Relaxed structures: Ccce AuSn4(001) on F-43m AlSb(110)

4 cells of AuSn4(001) on 6 of AlSb(110), with [010] along [001]; the film is strained by +4.5% and +0.1% in the plane and −2.2% along its normal. The learned potential PET-MAD placed the film on the substrate, for up to three pairs of terminations. DFT then relaxed up to 6 Å on each side of the interface, with the rest of the substrate held and the rest of the film rigid, and the same atoms of each slab alone.

The interface (66 Al, 16 Au, 66 Sb and 64 Sn atoms), relaxed in r2SCAN+rVV10:
212
Lattice="0 12.3304 0 -13.0783 0 0 0 0 50.4" pbc="T T F"
Sb -10.903 1.735 7.429
Sb -6.543 1.735 7.429
Sb -2.184 1.735 7.429
Sb -10.903 7.9 7.429
Sb -6.543 7.9 7.429
Sb -2.184 7.9 7.429
Al -8.726 0.486 8.239
Al -4.366 0.486 8.239
Al -0.007 0.486 8.239
Al -8.726 6.652 8.239
Al -4.366 6.652 8.239
Al -0.007 6.652 8.239
Al -10.896 3.056 9.756
Al -6.537 3.056 9.756
Al -2.177 3.056 9.756
Al -10.896 9.221 9.756
Al -6.537 9.221 9.756
Al -2.177 9.221 9.756
Sb -13.076 4.606 9.895
Sb -8.717 4.606 9.895
Sb -4.357 4.606 9.895
Sb -13.076 10.772 9.895
Sb -8.717 10.772 9.895
Sb -4.357 10.772 9.895
Sb -10.897 1.57 12.009
Sb -6.538 1.57 12.009
Sb -2.178 1.57 12.009
Sb -10.897 7.736 12.009
Sb -6.538 7.736 12.009
Sb -2.178 7.736 12.009
Al -8.72 0.02 12.054
Al -4.36 0.02 12.054
Al -0.001 0.02 12.054
Al -8.72 6.186 12.054
Al -4.36 6.186 12.054
Al -0.001 6.186 12.054
Al -10.899 3.083 14.212
Al -6.539 3.083 14.212
Al -2.18 3.083 14.212
Sb -8.719 4.624 14.212
Sb -4.359 4.624 14.212
Sb 0 4.624 14.212
Al -10.899 9.248 14.212
Al -6.539 9.248 14.212
Al -2.18 9.248 14.212
Sb -8.719 10.789 14.212
Sb -4.359 10.789 14.212
Sb 0 10.789 14.212
Al -8.719 0 16.391
Al -4.359 0 16.391
Al 0 0 16.391
Sb -10.899 1.541 16.391
Sb -6.539 1.541 16.391
Sb -2.18 1.541 16.391
Al -8.719 6.165 16.391
Al -4.359 6.165 16.391
Al 0 6.165 16.391
Sb -10.899 7.707 16.391
Sb -6.539 7.707 16.391
Sb -2.18 7.707 16.391
Al -10.899 3.083 18.571
Al -6.539 3.083 18.571
Al -2.18 3.083 18.571
Sb -8.719 4.624 18.571
Sb -4.359 4.624 18.571
Sb 0 4.624 18.571
Al -10.899 9.248 18.571
Al -6.539 9.248 18.571
Al -2.18 9.248 18.571
Sb -8.719 10.789 18.571
Sb -4.359 10.789 18.571
Sb 0 10.789 18.571
Al -8.719 0 20.751
Al -4.359 0 20.751
Al 0 0 20.751
Sb -10.899 1.541 20.751
Sb -6.539 1.541 20.751
Sb -2.18 1.541 20.751
Al -8.719 6.165 20.751
Al -4.359 6.165 20.751
Al 0 6.165 20.751
Sb -10.899 7.707 20.751
Sb -6.539 7.707 20.751
Sb -2.18 7.707 20.751
Al -10.899 3.083 22.93
Al -6.539 3.083 22.93
Al -2.18 3.083 22.93
Sb -8.719 4.624 22.93
Sb -4.359 4.624 22.93
Sb 0 4.624 22.93
Al -10.899 9.248 22.93
Al -6.539 9.248 22.93
Al -2.18 9.248 22.93
Sb -8.719 10.789 22.93
Sb -4.359 10.789 22.93
Sb 0 10.789 22.93
Al -8.756 0.035 25.072
Sb -10.937 1.545 25.113
Sb -6.545 1.526 25.12
Sb -2.171 1.506 25.063
Al -8.718 6.146 25.114
Al -13.059 6.219 25.053
Al -4.36 6.179 25.112
Sb -10.87 7.724 25.101
Sb -6.549 7.704 25.081
Sb -2.177 7.724 25.138
Al -4.358 12.327 25.108
Al -13.076 12.275 25.171
Al -2.151 3.19 27.107
Al -6.591 9.408 27.119
Sb -13.034 4.633 27.162
Al -10.909 3.018 27.34
Al -6.539 3.023 27.334
Sb -8.716 4.575 27.273
Sb -4.399 4.595 27.268
Al -10.899 9.233 27.299
Sb -4.324 10.776 27.288
Sb -8.785 10.867 27.26
Al -2.171 9.209 27.373
Sb -13.069 10.78 27.436
Sb -2.012 1.576 29.162
Sb -6.698 7.849 29.218
Al -8.728 0.189 29.347
Al -0.068 6.102 29.341
Al -4.192 0.054 29.397
Al -4.602 6.187 29.384
Sb -10.88 7.513 29.356
Sb -2.304 7.582 29.534
Sb -6.413 1.518 29.575
Al -8.64 5.974 29.563
Sb -10.927 1.692 29.67
Al -13.061 12.203 29.771
Sn -9.117 3.731 31.206
Sn -11.425 9.219 31.559
Sn -0.069 4.829 31.693
Sn -6.171 5.574 31.68
Sn -9.363 11.302 31.67
Sn -5.653 8.649 31.823
Au -0.543 10.793 31.801
Sn -3.127 11.732 31.844
Sn -2.164 2.521 31.864
Sn -2.66 8.687 32.199
Sn -6.571 2.505 32.356
Au -4.201 4.059 32.878
Au -10.852 4.525 33.125
Au -7.364 10.303 33.177
Sn -11.645 12.139 33.442
Sn -2.091 5.875 33.512
Sn -8.52 5.901 33.73
Sn -12.869 2.606 33.808
Sn -9.611 8.738 33.837
Sn -5.351 12.13 33.823
Sn -0.005 9.168 34.52
Sn -2.076 11.987 34.73
Sn -8.687 12.234 34.743
Sn -9.483 2.76 34.832
Sn -5.295 5.846 34.778
Sn -12.115 6.286 34.835
Sn -3.094 2.499 34.959
Sn -6.116 8.704 35.021
Au -1.036 4.383 35.755
Au -10.854 10.568 35.769
Au -7.471 4.43 35.908
Au -4.184 10.569 35.928
Sn -11.911 2.809 36.87
Sn -5.372 2.809 36.87
Sn -9.655 6.062 36.862
Sn -3.116 6.062 36.862
Sn -8.641 8.974 36.87
Sn -2.102 8.974 36.87
Sn -12.924 12.227 36.862
Sn -6.385 12.227 36.862
Sn -8.637 2.806 37.935
Sn -2.098 2.806 37.935
Sn -12.923 6.064 37.935
Sn -6.384 6.064 37.935
Sn -11.907 8.971 37.935
Sn -5.368 8.971 37.935
Sn -9.653 12.229 37.935
Sn -3.114 12.229 37.935
Au -10.783 4.436 38.977
Au -4.244 4.436 38.977
Au -7.514 10.601 38.977
Au -0.975 10.601 38.977
Sn -12.849 2.766 39.967
Sn -6.31 2.766 39.967
Sn -8.719 6.112 39.953
Sn -2.18 6.112 39.953
Sn -9.579 8.931 39.967
Sn -3.04 8.931 39.967
Sn -11.989 12.277 39.953
Sn -5.45 12.277 39.953
Sn -9.713 2.813 41.21
Sn -3.174 2.813 41.21
Sn -11.873 6.075 41.201
Sn -5.333 6.075 41.201
Sn -12.982 8.978 41.21
Sn -6.443 8.978 41.21
Sn -8.603 12.24 41.201
Sn -2.064 12.24 41.201
Au -7.523 4.446 41.874
Au -0.984 4.446 41.874
Au -10.793 10.611 41.874
Au -4.254 10.611 41.874
Sn -12.097 2.899 43.01
Sn -5.558 2.899 43.01
Sn -9.491 5.998 42.994
Sn -2.952 5.998 42.994
Sn -8.827 9.064 43.01
Sn -2.288 9.064 43.01
Sn -12.761 12.163 42.994
Sn -6.221 12.163 42.994

The strained slab of Ccce AuSn4(001) alone (16 Au and 64 Sn atoms), relaxed in r2SCAN+rVV10:
80
Lattice="0 12.3304 0 -13.0783 0 0 0 0 25.6" pbc="T T F"
Sn -0.024 5.06 7.072
Sn -11.732 9.95 7.097
Sn -2.291 2.962 7.243
Sn -9.473 12.051 7.233
Sn -5.492 9.131 7.337
Sn -2.86 12.241 7.339
Sn -8.927 2.748 7.362
Sn -6.165 6.122 7.441
Au -10.831 4.378 8.456
Au -4.229 4.479 8.467
Au -7.505 10.597 8.478
Au -0.916 10.677 8.465
Sn -6.468 2.856 9.069
Sn -8.64 5.994 9.139
Sn -1.984 6.066 9.133
Sn -5.279 12.237 9.117
Sn -13.057 2.788 9.24
Sn -9.736 8.977 9.151
Sn -3.097 9.046 9.156
Sn -11.766 12.263 9.243
Sn -11.966 6.115 10.286
Sn -12.836 8.932 10.281
Sn -9.56 2.725 10.399
Sn -3.038 2.808 10.363
Sn -5.395 6.119 10.433
Sn -6.301 8.908 10.364
Sn -8.705 12.25 10.368
Sn -2.188 12.323 10.389
Au -7.494 4.425 11.356
Au -0.964 4.48 11.42
Au -10.759 10.558 11.424
Au -4.229 10.609 11.378
Sn -11.891 2.812 12.405
Sn -5.351 2.812 12.405
Sn -9.634 6.065 12.397
Sn -3.095 6.065 12.397
Sn -8.621 8.977 12.405
Sn -2.082 8.977 12.405
Sn -12.904 12.231 12.397
Sn -6.365 12.231 12.397
Sn -8.617 2.809 13.47
Sn -2.078 2.809 13.47
Sn -12.902 6.067 13.47
Sn -6.363 6.067 13.47
Sn -11.887 8.975 13.47
Sn -5.347 8.975 13.47
Sn -9.633 12.232 13.47
Sn -3.094 12.232 13.47
Au -10.763 4.44 14.512
Au -4.224 4.44 14.512
Au -7.493 10.605 14.512
Au -0.954 10.605 14.512
Sn -12.829 2.769 15.502
Sn -6.29 2.769 15.502
Sn -8.699 6.116 15.488
Sn -2.16 6.116 15.488
Sn -9.559 8.934 15.502
Sn -3.02 8.934 15.502
Sn -11.969 12.281 15.488
Sn -5.429 12.281 15.488
Sn -9.692 2.816 16.745
Sn -3.153 2.816 16.745
Sn -11.852 6.078 16.735
Sn -5.313 6.078 16.735
Sn -12.962 8.982 16.745
Sn -6.423 8.982 16.745
Sn -8.583 12.244 16.735
Sn -2.044 12.244 16.735
Au -7.503 4.449 17.409
Au -0.964 4.449 17.409
Au -10.773 10.614 17.409
Au -4.234 10.614 17.409
Sn -12.077 2.902 18.545
Sn -5.538 2.902 18.545
Sn -9.471 6.001 18.529
Sn -2.932 6.001 18.529
Sn -8.807 9.068 18.545
Sn -2.268 9.068 18.545
Sn -12.74 12.166 18.529
Sn -6.201 12.166 18.529
